Relaxed structures: Sr2AlNbO6

In Sr2AlNbO6, one Al atom in 4 was replaced by Ni or Se. All runs used one cell of 40 atoms, in which the atoms and the lattice relaxed.

Ni substituting for Al in Sr2AlNbO6 (Fm-3m), 1 in 4, spin-polarized, relaxed in PBEsol:
40
Lattice="0.005 0.0007 7.7735 7.7668 -0.0001 0.005 -0.0001 7.7602 0.0007" pbc="T T T"
O 5.845 0.101 0.003
O 0.105 1.921 0.069
O 3.984 5.782 0.063
Sr 1.947 1.937 1.94
Sr 5.83 1.936 1.939
O 3.893 3.81 1.906
Sr 1.944 5.817 1.938
Sr 5.831 5.821 1.94
O 0.011 7.682 1.921
O 3.882 0.065 1.974
O 7.765 3.951 1.977
O 7.678 1.974 3.813
O 3.794 5.852 3.816
O 1.983 0.093 3.888
O 3.983 1.904 3.95
O 1.913 3.783 3.876
Al 0.005 3.878 3.88
Nb 3.889 3.878 3.883
O 5.864 3.973 3.89
O 5.795 7.664 3.878
Nb 0.005 7.758 3.881
Al 3.889 7.758 3.883
O 0.099 5.782 3.953
O 7.766 0.074 5.845
Sr 1.946 1.936 5.826
Sr 5.833 1.939 5.828
O 0.012 3.805 5.789
Sr 1.947 5.82 5.827
Sr 5.83 5.82 5.826
O 3.896 7.691 5.791
O 3.885 3.946 5.86
O 3.793 1.974 7.703
O 7.672 5.836 7.697
O 5.797 3.78 7.765
Nb 0.008 3.879 7.767
Al 3.891 3.878 7.77
O 1.985 3.977 7.774
O 1.933 7.656 7.763
Ni 0.008 7.759 7.768
Nb 3.891 7.759 7.77

Se substituting for Al in Sr2AlNbO6 (Fm-3m), 1 in 4, spin-polarized, relaxed in PBEsol:
40
Lattice="0.0147 0.0085 7.845 7.8458 -0.0062 0.0147 -0.0062 7.8204 0.0085" pbc="T T T"
O 4.134 1.972 0.047
Nb 0.017 3.946 0.026
Al 3.903 3.898 0.017
O 1.884 0.352 0.094
O 5.853 4.091 0.054
O 0.321 5.767 0.318
O 3.903 3.948 1.935
Sr 5.806 2.031 2.008
O 7.843 3.623 2.026
Sr 5.874 5.866 1.981
O 3.997 7.773 2.012
O 7.702 0.382 2.072
Sr 2.015 2.012 2.053
Sr 2.054 5.841 2.074
O 7.793 5.845 3.75
O 1.982 7.792 3.838
Al 3.916 0.005 3.942
Nb 7.842 0.032 3.912
O 3.894 1.92 3.898
Nb 3.931 3.923 3.931
O 5.927 3.878 3.929
O 1.92 3.955 3.947
Al 7.845 3.902 3.96
O 3.958 5.913 3.975
O 5.846 0.035 4.102
O 0.04 2 4.238
Sr 2.02 2.01 5.844
Sr 5.785 2.007 5.82
Sr 2.025 5.802 5.847
Sr 5.856 5.811 5.819
O 3.759 0.047 5.859
O 3.944 3.887 5.94
O 7.841 4.135 5.895
O 0.191 7.578 5.973
O 7.625 1.884 7.523
Se 0.097 0.118 7.748
O 5.797 7.494 7.681
O 1.997 3.626 7.835
O 3.632 5.827 7.839
Nb 3.948 7.811 7.848

Se substituting for Al in Sr2AlNbO6 (Fm-3m), 1 in 4, spin-polarized, relaxed in r2SCAN:
40
Lattice="0.0106 0.0076 7.8813 7.8816 -0.0076 0.0106 -0.0076 7.8651 0.0076" pbc="T T T"
O 4.119 1.978 0.03
Al 3.916 3.918 0.013
Nb 0.024 3.978 0.027
O 1.864 0.344 0.14
O 5.879 4.087 0.055
O 0.32 5.774 0.286
O 3.914 3.959 1.938
Sr 5.826 2.05 2.011
O 0.003 3.67 2.021
Sr 5.91 5.916 1.984
O 4.042 7.826 2.015
O 7.663 0.338 2.104
Sr 2.024 2.03 2.076
Sr 2.057 5.882 2.082
O 7.834 5.872 3.817
O 1.99 7.849 3.815
Nb 7.869 0.033 3.923
O 3.921 1.929 3.925
Nb 3.95 3.948 3.941
O 5.955 3.908 3.936
Al 3.93 0.004 3.961
Al 7.879 3.918 3.974
O 1.925 3.968 3.967
O 3.964 5.948 3.978
O 5.861 0.018 4.174
O 0.033 2.014 4.229
Sr 5.814 2.022 5.847
Sr 5.88 5.828 5.833
O 3.714 0.034 5.883
Sr 2.037 2.028 5.853
O 7.867 4.11 5.922
Sr 2.036 5.824 5.86
O 3.963 3.92 5.966
O 0.268 7.682 6.025
O 7.674 1.867 7.588
O 5.785 7.561 7.644
Se 0.135 0.153 7.756
O 2.002 3.649 7.865
O 3.65 5.859 7.884
Nb 3.972 7.853 7.872
